Relaxed surfaces of Ba2GaSbS5 (Pnma)

Miller indices refer to the conventional cell with roughly a = 12.4 Å, b = 9.0 Å, c = 9.1 Å. A slab's termination, or an adsorbate's site, needn't be the most stable one. Unless it was free, the lattice is the bulk crystal's, which may come from another functional.

A (011) slab (16 Ba, 8 Ga, 40 S and 8 Sb atoms), relaxed in r2SCAN+rVV10:
72
Lattice="12.1574 0 0 0 12.6012 0 0 0 26.7987" pbc="T T F"
S 3.523 2.423 7.978
S 2.555 8.723 7.978
Ba 3.927 5.697 8.081
Ba 2.152 11.998 8.081
S 0.69 5.524 8.411
S 5.389 11.825 8.411
Sb 5.777 1.733 8.474
Sb 0.302 8.033 8.474
S 0.143 1.832 8.553
S 5.936 8.132 8.553
S 6.742 4.567 9.443
S 11.494 10.867 9.443
S 8.765 0.816 9.531
S 9.471 7.116 9.531
Ba 10.022 3.917 9.588
Ba 8.214 10.218 9.588
Ga 10.953 0.502 9.667
Ga 7.283 6.802 9.667
Ga 1.122 5.775 10.662
Ga 4.957 12.076 10.662
S 5.481 1.702 10.951
Ba 2.16 2.352 10.997
S 0.598 8.002 10.951
Ba 3.919 8.652 10.997
S 3.318 5.473 11.087
S 2.761 11.774 11.087
S 11.495 0.742 11.977
S 12.06 4.489 11.995
Sb 6.358 4.576 11.985
S 6.742 7.043 11.977
S 6.176 10.789 11.995
Sb 11.878 10.876 11.985
Ba 8.238 0.668 12.614
S 8.643 3.941 12.561
Ba 9.998 6.969 12.614
S 9.593 10.241 12.561
S 2.565 2.24 14.237
Ba 2.159 5.513 14.184
S 3.514 8.541 14.237
Ba 3.92 11.814 14.184
Sb 0.279 1.606 14.813
S 5.981 1.693 14.803
S 5.416 5.439 14.822
Sb 5.799 7.906 14.813
S 0.098 7.993 14.803
S 0.663 11.74 14.822
S 9.396 0.708 15.712
S 8.84 7.009 15.712
Ba 8.239 3.83 15.801
S 11.559 4.48 15.848
Ba 9.997 10.13 15.801
S 6.677 10.78 15.848
Ga 7.2 0.406 16.137
Ga 11.036 6.707 16.137
Ga 4.875 5.679 17.132
Ga 1.204 11.98 17.132
Ba 3.943 2.264 17.211
Ba 2.135 8.565 17.211
S 2.687 5.366 17.268
S 3.392 11.666 17.268
S 0.664 1.615 17.356
S 5.415 7.915 17.356
S 6.222 4.35 18.246
S 12.014 10.65 18.246
Sb 11.856 4.449 18.325
Sb 6.38 10.749 18.325
S 6.768 0.657 18.387
S 11.468 6.958 18.387
Ba 10.005 0.484 18.718
Ba 8.231 6.785 18.718
S 9.602 3.759 18.821
S 8.634 10.059 18.821

A (100) slab (8 Ba, 4 Ga, 20 S and 4 Sb atoms), relaxed in r2SCAN+rVV10:
36
Lattice="8.8681 0 0 0 8.9524 0 0 0 28.1511" pbc="T T F"
S 6.651 0.508 8.166
Sb 6.651 4.354 8.391
S 4.886 6.036 8.68
S 8.416 6.036 8.68
Ga 6.651 7.476 9.102
Ba 4.51 1.079 10.33
Ba 8.792 1.079 10.33
S 2.217 3.353 10.651
S 6.651 3.461 10.677
S 6.651 7.866 11.407
S 2.217 7.957 11.389
Ba 4.498 5.563 11.893
Ba 8.805 5.563 11.893
Ga 2.217 2.954 12.851
S 0.448 1.568 13.441
S 3.986 1.568 13.441
Sb 2.217 8.748 13.735
S 6.651 4.176 14.051
S 2.217 4.777 14.1
Sb 6.651 0.204 14.416
S 4.882 7.384 14.71
S 8.42 7.384 14.71
Ga 6.651 5.999 15.301
Ba 0.064 3.389 16.258
Ba 4.371 3.389 16.258
S 2.217 1.086 16.744
S 6.651 0.995 16.763
S 2.217 5.492 17.474
S 6.651 5.6 17.5
Ba 0.076 7.873 17.821
Ba 4.358 7.873 17.821
Ga 2.217 1.477 19.049
S 0.452 2.917 19.471
S 3.982 2.917 19.471
Sb 2.217 4.599 19.761
S 2.217 8.445 19.985

A (210) slab (24 Ba, 12 Ga, 60 S and 12 Sb atoms), relaxed in r2SCAN+rVV10:
108
Lattice="8.9524 0 0 0 21.5029 0 0 0 29.447" pbc="T T F"
S 6.023 3.318 7.937
S 7.406 14.069 7.937
S 3.539 6.529 8.249
Ba 5.467 9.125 8.153
S 0.937 17.281 8.249
Ba 7.961 19.876 8.153
S 0.356 1.307 8.365
S 4.12 12.058 8.365
Sb 4.257 1.687 8.6
Sb 0.219 12.438 8.6
S 7.812 7.009 8.825
S 5.616 17.76 8.825
Ba 1.07 4.622 9.052
Ba 3.406 15.373 9.052
Ga 7.448 2.101 9.252
Ga 5.98 12.853 9.252
S 1.543 9.57 9.404
S 2.933 20.321 9.404
S 5.978 0.351 9.807
S 7.451 11.103 9.807
Ga 2.907 7.811 9.956
Ga 1.569 18.562 9.956
S 3.412 2.859 10.538
Ba 5.557 5.381 10.49
S 1.064 13.61 10.538
Ba 7.872 16.132 10.49
Sb 8.715 8.348 10.658
Sb 4.714 19.099 10.658
S 4.719 8.555 11.066
S 8.709 19.307 11.066
S 7.918 3.242 11.152
S 5.51 13.993 11.152
S 1.519 6.671 11.414
S 2.957 17.422 11.414
Ba 1.118 0.732 11.499
Ba 3.358 11.483 11.499
Ba 5.583 1.824 12.9
Ba 7.845 12.575 12.9
S 7.382 6.654 13.029
S 6.046 17.405 13.029
S 1.008 10.043 13.224
S 3.468 20.794 13.224
S 4.156 4.745 13.4
S 0.321 15.497 13.4
Sb 0.209 4.979 13.701
Sb 4.267 15.73 13.701
S 5.522 10.473 13.855
S 7.907 21.225 13.855
Ba 3.367 7.924 13.964
Ba 1.109 18.675 13.964
S 1.564 2.262 14.44
Ga 5.985 5.469 14.419
S 2.912 13.013 14.44
Ga 7.444 16.22 14.419
Ga 2.968 0.522 15.028
S 7.388 3.73 15.007
Ga 1.509 11.274 15.028
S 6.04 14.481 15.007
Ba 7.843 8.819 15.483
Ba 5.585 19.57 15.483
S 1.045 6.27 15.592
S 3.431 17.021 15.592
Sb 8.744 1.013 15.746
Sb 4.685 11.764 15.746
S 4.797 1.246 16.047
S 8.632 11.998 16.047
S 5.484 6.7 16.224
S 7.944 17.452 16.224
S 2.906 10.089 16.418
S 1.57 20.841 16.418
Ba 3.369 4.168 16.547
Ba 1.107 14.919 16.547
Ba 7.834 5.26 17.949
Ba 5.594 16.011 17.949
S 5.996 10.072 18.033
S 7.433 20.823 18.033
S 1.034 2.75 18.295
S 3.442 13.501 18.295
S 0.243 8.188 18.381
S 4.233 18.939 18.381
Sb 4.239 8.395 18.789
Sb 0.237 19.147 18.789
S 5.54 3.132 18.909
S 7.889 13.884 18.909
Ba 3.396 0.611 18.957
Ba 1.08 11.362 18.957
Ga 7.383 8.932 19.491
Ga 6.045 19.684 19.491
S 2.975 5.64 19.64
S 1.502 16.392 19.64
S 6.02 7.173 20.043
S 7.409 17.925 20.043
Ga 1.504 3.89 20.195
Ga 2.972 14.642 20.195
Ba 7.882 1.369 20.395
Ba 5.546 12.121 20.395
S 3.336 9.734 20.622
S 1.14 20.485 20.622
Sb 4.695 4.305 20.847
Sb 8.733 15.056 20.847
S 8.596 4.685 21.082
S 4.833 15.436 21.082
S 8.016 10.213 21.199
S 5.413 20.965 21.199
Ba 0.991 7.618 21.295
Ba 3.485 18.369 21.295
S 2.93 2.673 21.51
S 1.546 13.425 21.51

A (010) slab (16 Ba, 8 Ga, 40 S and 8 Sb atoms), relaxed in r2SCAN+rVV10:
72
Lattice="8.9524 0 0 0 12.1574 0 0 0 33.4138" pbc="T T F"
S 6.056 0.623 8.156
S 7.372 6.702 8.156
Ba 5.565 3.873 8.279
Ba 7.864 9.951 8.279
Ga 7.464 1.11 9.949
Ga 5.964 7.189 9.949
Sb 4.244 0.24 10.001
Sb 0.232 6.318 10.001
S 3.49 2.522 10.111
S 4.203 5.877 10.124
S 0.986 8.601 10.111
S 0.273 11.956 10.124
S 7.813 3.299 10.173
S 5.615 9.378 10.173
S 6.011 0.512 11.711
S 7.418 6.591 11.711
Ba 1.084 2.116 12.264
Ba 5.546 3.836 12.325
Ba 3.392 8.195 12.264
Ba 7.883 9.914 12.325
S 1.524 5.398 12.699
S 2.953 11.477 12.699
S 8.668 0.085 14.482
S 3.388 2.726 14.505
S 7.896 3.488 14.514
Ga 2.925 4.922 14.476
Sb 8.696 5.788 14.464
S 4.761 6.164 14.482
S 1.088 8.805 14.505
S 5.533 9.566 14.514
Ga 1.551 11.001 14.476
Sb 4.733 11.867 14.464
S 1.529 5.431 16.23
S 2.948 11.51 16.23
Ba 1.062 2.151 16.63
Ba 3.414 8.229 16.63
Ba 5.538 3.928 16.784
Ba 7.891 10.007 16.784
S 6.005 0.647 17.184
S 7.424 6.726 17.184
Ga 7.401 1.156 18.937
S 3.42 2.591 18.9
S 7.865 3.352 18.909
S 4.192 5.994 18.932
Ga 6.028 7.235 18.937
S 1.056 8.67 18.9
S 5.564 9.431 18.909
S 0.284 12.072 18.932
Sb 4.22 0.291 18.95
Sb 0.257 6.369 18.95
S 6 0.681 20.715
S 7.429 6.759 20.715
Ba 1.07 2.243 21.089
Ba 5.56 3.962 21.15
Ba 3.407 8.322 21.089
Ba 7.868 10.041 21.15
S 1.535 5.567 21.703
S 2.941 11.645 21.703
S 3.337 2.78 23.241
S 1.139 8.858 23.241
S 8.679 0.202 23.29
S 7.967 3.557 23.303
S 4.75 6.28 23.29
S 5.462 9.635 23.303
Sb 8.72 5.839 23.412
Sb 4.709 11.918 23.412
Ga 2.988 4.969 23.465
Ga 1.488 11.047 23.465
Ba 1.089 2.206 25.135
Ba 3.387 8.285 25.135
S 1.58 5.455 25.258
S 2.896 11.534 25.258
